Relaxed structures from a DFT study of interstitial B at the 90° Shockley partial in Si (Fd-3m)

They can include metastable forms and reference structures, such as a clean host or a free molecule. Learned potentials proposed many of the starting structures, and made any amorphous part.

The defect in the dipole's cell (BSi576, charge -1), relaxed in r2SCAN:
577
Lattice="18.8433 -18.9121 -0.0004 21.0148 18.9121 -0.0003 0 0 15.3992" pbc="T T T"
Si 16.464 -12.984 0.026
Si 23.088 -12.984 0.042
Si 18.678 -12.196 0.028
Si 25.259 -12.144 0.042
Si 11.933 -9.85 0.016
Si 25.232 -9.807 0.002
Si 7.474 -6.66 0.038
Si 9.704 -5.792 0.037
Si 31.828 -2.873 0.046
Si 30.768 3.379 0.022
Si 30.735 5.792 0.018
Si 32.961 6.666 0.024
Si 26.255 9.049 0
Si 28.494 9.853 0.019
Si 15.178 12.158 0.002
Si 21.755 12.212 0.021
Si 17.351 12.997 0.013
Si 23.97 13 0.034
Si 17.266 15.348 0.042
Si 21.012 -16.148 0.079
Si 16.566 -15.343 0.054
Si 9.694 -3.375 0.061
Si 5.071 -2.748 0.09
Si 38.009 -0.387 0.098
Si 35.779 0.416 0.099
Si 35.373 2.764 0.051
Si 8.644 2.901 0.127
Si 4.343 3.574 0.09
Si 23.875 15.359 0.067
Si 19.439 16.161 0.054
Si 31.547 -0.538 0.191
Si 4.745 -0.391 0.237
Si 2.493 0.407 0.153
Si 9.086 0.622 0.525
B 29.656 -0.261 0.729
Si 11.351 0.631 1.428
Si 15.735 -0.396 1.702
Si 13.145 -3.476 1.825
Si 19.905 -3.538 1.849
Si 15.444 -2.743 1.828
Si 22.439 -0.385 1.799
Si 17.995 0.395 1.773
Si 24.722 0.395 1.778
Si 18.279 2.745 1.828
Si 11.77 2.913 1.789
Si 20.516 3.55 1.846
Si 13.984 3.6 1.812
Si 15.325 -12.207 1.947
Si 15.297 -9.838 1.919
Si 21.953 -9.835 1.925
Si 28.52 -9.784 1.882
Si 17.528 -9.053 1.915
Si 10.813 -9.033 1.944
Si 24.149 -9.022 1.923
Si 17.561 -6.69 1.881
Si 24.177 -6.674 1.897
Si 30.729 -6.748 1.887
Si 32.93 -5.991 1.925
Si 13.082 -5.857 1.876
Si 19.794 -5.898 1.882
Si 26.385 -5.891 1.89
Si 26.467 -3.544 1.893
Si 22.145 -2.733 1.853
Si 24.98 2.742 1.852
Si 27.287 3.443 1.853
Si 27.345 5.834 1.887
Si 14.049 5.94 1.851
Si 20.627 5.909 1.875
Si 29.599 6.617 1.933
Si 16.255 6.707 1.87
Si 22.862 6.699 1.886
Si 9.685 6.81 1.869
Si 29.609 9.024 1.941
Si 16.28 9.05 1.901
Si 22.897 9.062 1.914
Si 11.899 9.84 1.878
Si 25.129 9.845 1.925
Si 18.477 9.855 1.91
Si 18.444 12.208 1.94
Si 20.642 13.004 1.95
Si 17.7 -16.14 1.989
Si 19.896 -15.346 1.997
Si 13.101 -13.017 1.953
Si 19.791 -12.989 1.96
Si 21.988 -12.191 1.961
Si 10.825 -6.627 1.95
Si 6.319 -5.889 1.968
Si 32.894 -3.668 1.958
Si 6.246 -3.516 2.005
Si 28.697 -2.866 1.962
Si 35.023 -2.767 1.972
Si 8.466 -2.65 2.021
Si 34.777 -0.404 2.039
Si 39.042 0.413 2.043
Si 31.985 2.642 1.974
Si 5.439 2.771 2.027
Si 34.193 3.525 1.974
Si 7.566 3.667 2.039
Si 7.508 6 1.973
Si 25.106 12.217 1.954
Si 20.544 15.359 1.981
Si 22.739 16.154 1.997
Si 1.428 -0.397 2.07
Si 32.552 0.316 2.104
Si 5.807 0.423 2.191
Si 8.085 -0.311 2.383
Si 29.348 -0.657 2.584
Si 12.368 -0.304 3.422
Si 14.66 0.406 3.6
Si 12.022 -2.648 3.741
Si 19.072 -0.4 3.702
Si 21.326 0.406 3.716
Si 14.991 2.75 3.727
Si 10.771 3.764 3.739
Si 18.637 -9.844 3.845
Si 14.164 -9.056 3.839
Si 20.85 -9.049 3.844
Si 27.418 -9.046 3.813
Si 14.194 -6.673 3.805
Si 20.879 -6.691 3.813
Si 27.42 -6.728 3.814
Si 29.642 -6.069 3.839
Si 16.448 -5.905 3.8
Si 23.091 -5.887 3.816
Si 16.547 -3.541 3.759
Si 23.189 -3.532 3.792
Si 18.809 -2.753 3.767
Si 25.406 -2.744 3.806
Si 25.646 -0.395 3.772
Si 28.357 2.668 3.825
Si 21.602 2.757 3.768
Si 17.214 3.54 3.755
Si 23.865 3.543 3.777
Si 17.32 5.897 3.79
Si 23.968 5.906 3.806
Si 10.778 6.069 3.781
Si 12.995 6.75 3.779
Si 19.536 6.699 3.802
Si 26.226 6.665 3.814
Si 26.254 9.048 3.843
Si 12.998 9.072 3.8
Si 19.57 9.058 3.832
Si 15.198 9.841 3.83
Si 21.785 9.851 3.842
Si 21.008 -16.152 3.931
Si 16.556 -15.352 3.908
Si 16.457 -12.993 3.878
Si 23.083 -12.991 3.892
Si 18.671 -12.203 3.879
Si 25.253 -12.156 3.892
Si 11.926 -9.862 3.867
Si 25.223 -9.823 3.852
Si 7.475 -6.662 3.887
Si 9.704 -5.793 3.887
Si 29.672 -3.772 3.872
Si 9.695 -3.375 3.909
Si 31.827 -2.954 3.895
Si 5.071 -2.749 3.941
Si 31.363 -0.671 3.888
Si 35.363 2.75 3.908
Si 30.711 3.354 3.87
Si 4.34 3.568 3.941
Si 30.709 5.774 3.863
Si 32.942 6.648 3.874
Si 28.494 9.849 3.868
Si 15.168 12.176 3.863
Si 21.755 12.211 3.871
Si 17.345 13.001 3.868
Si 23.97 12.999 3.882
Si 17.254 15.351 3.905
Si 23.875 15.359 3.918
Si 19.43 16.16 3.911
Si 37.979 -0.391 3.972
Si 2.486 0.403 4.011
Si 27.857 0.358 3.976
Si 35.734 0.399 3.998
Si 8.646 2.9 3.977
Si 4.742 -0.392 4.091
Si 9.092 0.621 4.374
Si 11.358 0.631 5.277
Si 15.735 -0.396 5.551
Si 17.994 0.394 5.621
Si 11.773 2.913 5.638
Si 28.519 -9.796 5.733
Si 17.55 -6.699 5.731
Si 24.157 -6.694 5.745
Si 13.081 -5.858 5.725
Si 19.781 -5.906 5.733
Si 26.359 -5.92 5.734
Si 26.438 -3.583 5.723
Si 13.146 -3.476 5.674
Si 19.884 -3.547 5.702
Si 28.633 -2.829 5.74
Si 15.444 -2.743 5.678
Si 22.114 -2.739 5.71
Si 22.331 -0.383 5.673
Si 24.557 0.418 5.67
Si 18.278 2.743 5.678
Si 24.941 2.757 5.715
Si 20.514 3.549 5.695
Si 27.241 3.512 5.734
Si 13.988 3.599 5.66
Si 14.05 5.939 5.699
Si 20.627 5.908 5.724
Si 16.257 6.705 5.719
Si 22.86 6.699 5.734
Si 9.684 6.801 5.72
Si 11.908 9.796 5.738
Si 17.694 -16.146 5.839
Si 19.891 -15.352 5.847
Si 13.076 -13.048 5.802
Si 19.785 -12.996 5.809
Si 15.304 -12.226 5.795
Si 21.981 -12.2 5.811
Si 15.285 -9.853 5.768
Si 21.943 -9.846 5.774
Si 17.517 -9.064 5.765
Si 10.811 -9.034 5.793
Si 24.137 -9.037 5.772
Si 30.744 -6.807 5.753
Si 10.825 -6.628 5.799
Si 32.916 -5.978 5.796
Si 6.32 -5.89 5.817
Si 32.872 -3.645 5.844
Si 34.996 -2.746 5.827
Si 28.993 -0.508 5.797
Si 31.909 2.622 5.807
Si 34.147 3.485 5.818
Si 27.32 5.879 5.756
Si 7.507 5.994 5.822
Si 29.59 6.615 5.787
Si 16.28 9.049 5.75
Si 29.608 9.022 5.792
Si 22.896 9.062 5.763
Si 25.129 9.845 5.772
Si 18.477 9.854 5.76
Si 18.441 12.208 5.79
Si 25.107 12.216 5.801
Si 20.64 13.002 5.8
Si 20.54 15.358 5.833
Si 22.737 16.151 5.849
Si 6.249 -3.517 5.853
Si 8.469 -2.65 5.87
Si 1.416 -0.401 5.928
Si 34.553 -0.405 5.871
Si 32.176 0.244 5.92
Si 39.023 0.406 5.905
Si 5.439 2.768 5.876
Si 7.566 3.662 5.889
Si 5.812 0.421 6.04
Si 8.09 -0.312 6.231
Si 12.373 -0.303 7.274
Si 27.784 0.335 7.544
Si 14.666 0.407 7.454
Si 29.628 -3.769 7.634
Si 16.54 -3.544 7.612
Si 23.177 -3.541 7.639
Si 18.798 -2.755 7.623
Si 25.391 -2.751 7.633
Si 12.025 -2.647 7.591
Si 19.041 -0.4 7.57
Si 25.571 -0.395 7.6
Si 21.278 0.414 7.599
Si 14.992 2.752 7.58
Si 21.586 2.762 7.627
Si 17.216 3.538 7.607
Si 23.845 3.558 7.64
Si 10.772 3.76 7.59
Si 17.321 5.895 7.64
Si 10.779 6.065 7.633
Si 12.999 6.735 7.636
Si 16.448 -12.999 7.724
Si 23.082 -12.993 7.741
Si 18.663 -12.209 7.727
Si 25.253 -12.159 7.741
Si 11.922 -9.866 7.715
Si 18.631 -9.849 7.695
Si 25.22 -9.827 7.7
Si 14.16 -9.059 7.689
Si 20.844 -9.055 7.694
Si 27.416 -9.053 7.661
Si 7.476 -6.66 7.737
Si 14.191 -6.676 7.655
Si 20.871 -6.697 7.663
Si 27.414 -6.737 7.654
Si 29.633 -6.067 7.657
Si 16.443 -5.908 7.651
Si 23.082 -5.894 7.664
Si 9.706 -5.791 7.736
Si 28.33 2.651 7.654
Si 35.344 2.743 7.748
Si 30.69 3.342 7.722
Si 30.701 5.767 7.718
Si 23.959 5.918 7.664
Si 32.935 6.642 7.722
Si 19.537 6.697 7.654
Si 26.21 6.695 7.677
Si 13.005 9.052 7.661
Si 19.57 9.056 7.681
Si 26.248 9.068 7.701
Si 15.199 9.836 7.68
Si 21.786 9.848 7.693
Si 28.493 9.853 7.718
Si 15.168 12.169 7.713
Si 21.756 12.209 7.72
Si 17.34 13.006 7.716
Si 23.971 12.996 7.731
Si 17.245 15.36 7.747
Si 21.01 -16.154 7.779
Si 16.543 -15.359 7.752
Si 9.697 -3.374 7.759
Si 31.745 -2.87 7.752
Si 5.073 -2.751 7.79
Si 37.91 -0.398 7.808
Si 35.629 0.381 7.808
Si 8.646 2.898 7.827
Si 4.341 3.567 7.79
Si 23.877 15.356 7.766
Si 19.422 16.161 7.76
Si 31.185 -0.591 7.942
Si 4.749 -0.394 7.938
Si 2.496 0.402 7.854
Si 9.094 0.62 8.224
Si 11.359 0.631 9.127
Si 29.01 -0.598 9.217
Si 15.732 -0.396 9.413
Si 13.145 -3.476 9.526
Si 28.64 -2.892 9.536
Si 15.444 -2.743 9.533
Si 22.33 -0.384 9.533
Si 17.989 0.395 9.494
Si 24.555 0.42 9.524
Si 18.275 2.744 9.535
Si 11.773 2.913 9.49
Si 13.987 3.598 9.516
Si 13.084 -13.032 9.649
Si 15.311 -12.218 9.644
Si 15.288 -9.847 9.618
Si 21.943 -9.845 9.623
Si 28.519 -9.795 9.581
Si 17.52 -9.06 9.615
Si 10.811 -9.032 9.642
Si 24.138 -9.037 9.621
Si 30.736 -6.79 9.583
Si 17.551 -6.697 9.582
Si 24.158 -6.694 9.591
Si 10.825 -6.626 9.649
Si 32.911 -5.965 9.632
Si 13.082 -5.858 9.575
Si 19.782 -5.905 9.584
Si 26.363 -5.923 9.576
Si 26.426 -3.585 9.555
Si 19.885 -3.546 9.555
Si 22.115 -2.738 9.561
Si 24.94 2.759 9.564
Si 27.239 3.512 9.567
Si 20.511 3.55 9.557
Si 14.05 5.937 9.559
Si 20.625 5.909 9.58
Si 27.32 5.882 9.598
Si 29.589 6.621 9.636
Si 16.257 6.703 9.57
Si 22.857 6.702 9.594
Si 9.685 6.802 9.57
Si 16.281 9.046 9.6
Si 29.607 9.026 9.642
Si 22.896 9.064 9.618
Si 11.904 9.809 9.581
Si 18.477 9.854 9.608
Si 25.126 9.853 9.63
Si 18.442 12.208 9.634
Si 20.641 13.002 9.647
Si 17.694 -16.145 9.681
Si 19.891 -15.352 9.693
Si 19.785 -12.996 9.657
Si 21.982 -12.199 9.659
Si 6.321 -5.889 9.668
Si 32.848 -3.628 9.665
Si 6.25 -3.516 9.703
Si 34.986 -2.756 9.676
Si 8.469 -2.65 9.719
Si 39.019 0.406 9.717
Si 31.94 2.64 9.662
Si 5.44 2.769 9.725
Si 34.167 3.507 9.664
Si 7.567 3.663 9.739
Si 7.507 5.995 9.672
Si 25.106 12.221 9.655
Si 20.543 15.358 9.676
Si 22.739 16.15 9.694
Si 1.415 -0.401 9.758
Si 34.587 -0.412 9.772
Si 32.27 0.277 9.839
Si 5.815 0.422 9.887
Si 8.092 -0.311 10.081
Si 12.367 -0.304 11.126
Si 27.994 0.326 11.14
Si 14.657 0.406 11.309
Si 12.022 -2.648 11.442
Si 19.063 -0.399 11.435
Si 25.716 -0.387 11.37
Si 14.99 2.749 11.433
Si 10.771 3.764 11.441
Si 18.638 -9.841 11.544
Si 25.225 -9.821 11.549
Si 14.167 -9.051 11.539
Si 20.852 -9.047 11.543
Si 27.421 -9.044 11.509
Si 14.195 -6.67 11.506
Si 20.882 -6.689 11.512
Si 27.424 -6.725 11.501
Si 29.643 -6.05 11.499
Si 16.449 -5.904 11.502
Si 23.095 -5.884 11.512
Si 29.651 -3.749 11.473
Si 16.548 -3.541 11.466
Si 23.198 -3.528 11.484
Si 18.809 -2.752 11.48
Si 25.417 -2.734 11.469
Si 21.313 0.409 11.473
Si 28.383 2.661 11.455
Si 21.597 2.76 11.483
Si 17.212 3.539 11.46
Si 23.859 3.549 11.498
Si 17.32 5.895 11.492
Si 23.964 5.912 11.518
Si 10.777 6.07 11.485
Si 19.534 6.7 11.506
Si 26.217 6.687 11.527
Si 12.994 6.752 11.488
Si 12.996 9.075 11.514
Si 19.57 9.058 11.531
Si 15.197 9.841 11.524
Si 21.785 9.852 11.544
Si 15.167 12.175 11.55
Si 21.009 -16.151 11.626
Si 16.56 -15.348 11.6
Si 16.459 -12.989 11.573
Si 23.084 -12.99 11.59
Si 18.673 -12.201 11.576
Si 25.255 -12.154 11.591
Si 11.928 -9.854 11.565
Si 7.475 -6.66 11.588
Si 9.705 -5.791 11.586
Si 9.695 -3.375 11.61
Si 31.786 -2.889 11.615
Si 5.073 -2.749 11.638
Si 37.974 -0.391 11.646
Si 35.727 0.405 11.644
Si 35.365 2.758 11.593
Si 30.726 3.376 11.564
Si 4.341 3.569 11.639
Si 30.716 5.79 11.567
Si 32.948 6.659 11.572
Si 26.251 9.063 11.552
Si 28.494 9.853 11.57
Si 21.756 12.211 11.569
Si 17.345 13 11.562
Si 23.971 12.999 11.584
Si 17.254 15.351 11.588
Si 23.878 15.359 11.615
Si 19.43 16.16 11.602
Si 2.492 0.404 11.692
Si 8.646 2.901 11.677
Si 4.746 -0.392 11.781
Si 31.322 -0.602 11.883
Si 9.09 0.623 12.075
Si 29.083 -0.592 12.912
Si 11.353 0.631 12.978
Si 15.73 -0.396 13.261
Si 17.987 0.396 13.342
Si 11.771 2.913 13.34
Si 28.519 -9.783 13.434
Si 17.562 -6.688 13.432
Si 24.171 -6.682 13.44
Si 13.082 -5.856 13.426
Si 19.796 -5.896 13.434
Si 26.377 -5.907 13.423
Si 26.451 -3.567 13.395
Si 13.145 -3.476 13.376
Si 19.909 -3.537 13.407
Si 28.664 -2.858 13.368
Si 15.443 -2.743 13.382
Si 22.15 -2.732 13.414
Si 22.446 -0.384 13.375
Si 24.732 0.394 13.364
Si 18.276 2.745 13.385
Si 24.983 2.747 13.41
Si 27.283 3.485 13.4
Si 13.984 3.601 13.364
Si 20.512 3.552 13.406
Si 14.048 5.941 13.405
Si 20.625 5.911 13.43
Si 27.34 5.864 13.439
Si 16.255 6.705 13.417
Si 22.859 6.702 13.443
Si 9.685 6.811 13.421
Si 16.28 9.048 13.444
Si 11.898 9.841 13.44
Si 17.702 -16.139 13.532
Si 19.897 -15.346 13.544
Si 13.103 -13.009 13.499
Si 19.791 -12.989 13.507
Si 15.327 -12.203 13.494
Si 21.987 -12.193 13.509
Si 15.299 -9.834 13.468
Si 21.951 -9.838 13.473
Si 17.529 -9.051 13.465
Si 10.815 -9.029 13.493
Si 24.146 -9.027 13.47
Si 30.727 -6.747 13.451
Si 10.826 -6.624 13.5
Si 32.925 -5.984 13.484
Si 6.319 -5.888 13.518
Si 32.882 -3.657 13.518
Si 35.013 -2.765 13.52
Si 31.985 2.673 13.5
Si 34.2 3.535 13.513
Si 7.508 6 13.523
Si 29.602 6.624 13.489
Si 29.611 9.029 13.494
Si 22.896 9.064 13.467
Si 25.128 9.848 13.481
Si 18.477 9.854 13.458
Si 18.445 12.207 13.483
Si 25.106 12.219 13.506
Si 20.643 13.003 13.496
Si 20.546 15.358 13.524
Si 22.741 16.153 13.543
Si 6.248 -3.515 13.553
Si 8.467 -2.65 13.569
Si 1.435 -0.396 13.609
Si 34.719 -0.406 13.588
Si 32.479 0.342 13.642
Si 39.052 0.415 13.569
Si 5.439 2.772 13.575
Si 7.566 3.668 13.589
Si 5.808 0.423 13.737
Si 8.085 -0.311 13.93
Si 28.221 0.316 14.938
Si 12.364 -0.304 14.975
Si 14.653 0.407 15.156
Si 16.551 -3.539 15.312
Si 23.234 -3.518 15.34
Si 18.812 -2.75 15.321
Si 25.471 -2.733 15.336
Si 12.021 -2.648 15.291
Si 19.082 -0.399 15.264
Si 25.884 -0.402 15.259
Si 21.343 0.405 15.286
Si 28.441 2.666 15.303
Si 14.989 2.751 15.28
Si 21.608 2.758 15.323
Si 17.21 3.543 15.308
Si 23.872 3.542 15.333
Si 10.769 3.764 15.289
Si 17.318 5.9 15.341
Si 10.776 6.069 15.333
Si 12.993 6.752 15.333
Si 18.644 -9.836 15.395
Si 14.171 -9.047 15.389
Si 20.859 -9.041 15.394
Si 27.428 -9.02 15.362
Si 14.198 -6.668 15.355
Si 20.894 -6.682 15.363
Si 27.433 -6.693 15.358
Si 29.637 -5.958 15.367
Si 16.452 -5.901 15.35
Si 23.111 -5.876 15.364
Si 29.653 -3.626 15.363
Si 23.971 5.906 15.361
Si 19.534 6.702 15.355
Si 26.228 6.666 15.372
Si 12.996 9.074 15.357
Si 19.569 9.059 15.382
Si 15.201 9.83 15.374
Si 21.784 9.853 15.393
